Relaxed point defects in YPd5Ga2 (I4/mmm)

Each is one defect in a periodic cell, named by the atoms that it adds and removes. Nearby atoms may have rearranged, and its site needn't be the most stable one. Unless it was free, the lattice is the bulk crystal's, which may come from another functional.

One interstitial B atom (BGa18Pd45Y9), relaxed in r2SCAN with the lattice free:
73
Lattice="-6.1907 -6.1907 7.5074 6.1907 -6.1907 7.5074 -24.7627 0 15.0147" pbc="T T T"
Ga -2.062 -2.058 3.953
Pd -2.062 -4.155 5.402
Pd 2.066 -4.116 5.368
Pd -4.158 -2.058 5.402
Y -6.157 -6.153 7.481
Y -2.062 -6.198 7.53
Y 2.033 -6.153 7.481
Pd -4.122 -4.119 7.53
Y -10.303 -2.058 7.53
Pd -8.252 -6.184 9.661
Pd -4.139 -6.205 9.665
Pd 0.015 -6.205 9.665
Pd -10.296 -4.135 9.665
Pd -6.208 -4.135 9.665
Pd -12.369 -2.058 9.667
Ga -4.1 -8.249 11.234
Ga -0.024 -8.249 11.234
Ga -12.365 -4.136 11.186
Ga -8.252 -4.096 11.234
Ga -2.062 -6.207 11.312
Ga -14.443 -2.058 11.296
Ga -10.321 -6.181 11.357
Ga -6.184 -6.181 11.357
Pd -14.443 -4.156 12.809
Pd -16.541 -2.058 12.809
Pd 0.001 -10.306 12.875
Pd -6.156 -8.249 12.91
Pd -2.062 -8.249 12.885
Pd -12.38 -6.191 12.875
Pd -8.252 -6.152 12.91
Pd -4.125 -6.191 12.875
Pd -10.31 -4.121 12.875
Pd -6.192 -10.309 15.037
Pd -2.062 -10.325 15.012
Y -12.392 -8.249 15.038
Y -8.252 -8.249 15.043
Pd -18.573 -6.188 15.037
Pd -14.443 -6.172 15.012
Pd -10.313 -6.188 15.037
Y -16.539 -4.153 14.989
Y -12.348 -4.153 14.989
Y -20.634 -4.109 15.038
Pd -8.252 -10.323 17.175
Pd -14.443 -8.249 17.169
Pd -10.327 -8.249 17.175
Pd -20.634 -6.174 17.175
Pd -16.487 -6.172 17.172
Pd -12.399 -6.172 17.172
Pd -22.711 -4.102 17.172
Pd -18.557 -4.102 17.172
Pd -24.759 -2.058 17.168
Ga -10.331 -10.327 18.693
Ga -22.712 -6.17 18.693
Ga -18.555 -6.17 18.693
Ga -14.443 -6.211 18.742
Ga -16.485 -8.249 18.819
Ga -12.401 -8.249 18.819
Ga -20.634 -4.1 18.819
Ga -24.756 -4.126 18.864
Pd -18.536 -8.249 20.316
Pd -20.634 -6.151 20.316
Pd -12.385 -10.312 20.383
Pd -14.443 -8.249 20.392
Pd -24.767 -6.186 20.383
Pd -16.501 -6.186 20.383
Pd -20.634 -8.249 22.17
Pd -24.748 -8.249 22.52
Pd -16.519 -8.249 22.52
B -20.634 -8.249 24.141
Pd -20.634 -10.314 24.676
Pd -26.824 -8.249 24.677
Pd -22.699 -8.249 24.676
Ga -22.702 -10.317 26.371

One Ga vacancy (Ga17Pd45Y9), relaxed in r2SCAN:
71
Lattice="6.1859 6.1859 7.4521 6.1859 -6.1859 7.4521 24.7435 0 14.9042" pbc="T T T"
Pd 2.049 0 2.103
Ga 4.101 0 3.796
Pd 6.186 0 5.313
Pd 8.245 0 7.451
Pd 10.297 -4.127 9.603
Pd 8.245 -2.075 9.603
Pd 12.372 -2.067 9.598
Pd 10.305 0 9.598
Pd 14.439 0 9.598
Pd 8.245 2.075 9.603
Pd 12.372 2.067 9.598
Pd 10.297 4.127 9.603
Ga 12.372 -4.132 11.115
Ga 12.372 0 11.112
Ga 16.504 0 11.115
Ga 12.372 4.132 11.115
Ga 10.296 -2.076 11.242
Ga 14.448 -2.076 11.242
Ga 10.296 2.076 11.242
Ga 14.448 2.076 11.242
Pd 14.447 -4.13 12.763
Pd 12.372 -2.069 12.754
Pd 16.502 -2.075 12.763
Pd 14.44 0 12.754
Pd 18.558 0 12.765
Pd 12.372 2.069 12.754
Pd 16.502 2.075 12.763
Pd 14.447 4.13 12.763
Y 16.502 -4.13 14.902
Pd 14.435 -2.063 14.896
Pd 18.558 -2.059 14.903
Y 12.372 0 14.898
Y 16.486 0 14.912
Y 20.63 0 14.912
Pd 14.435 2.063 14.896
Pd 18.558 2.059 14.903
Y 16.502 4.13 14.902
Pd 24.743 -2.049 17.007
Pd 18.558 0 17.047
Pd 22.694 0 17.007
Pd 24.743 2.049 17.007
Pd 22.684 -4.111 17.055
Pd 20.632 -2.059 17.055
Pd 20.632 2.059 17.055
Pd 22.684 4.111 17.055
Ga 22.755 -1.988 18.573
Ga 26.732 -1.988 18.573
Ga 22.755 1.988 18.573
Ga 26.732 1.988 18.573
Ga 24.743 -4.101 18.7
Ga 20.643 0 18.7
Ga 24.743 4.101 18.7
Pd 26.8 -4.111 20.215
Pd 28.854 -2.056 20.215
Pd 24.743 -2.03 20.213
Pd 22.714 0 20.213
Pd 26.773 0 20.213
Pd 24.743 2.03 20.213
Pd 28.854 2.056 20.215
Pd 26.8 4.111 20.215
Pd 28.866 -4.122 22.348
Pd 28.866 4.122 22.348
Y 26.799 -2.055 22.354
Y 30.929 -2.072 22.364
Pd 24.743 0 22.353
Pd 28.87 0 22.355
Y 26.799 2.055 22.354
Y 30.929 2.072 22.364
Pd 30.929 0 24.499
Ga 32.983 0 26.019
Pd 35.047 0 27.659
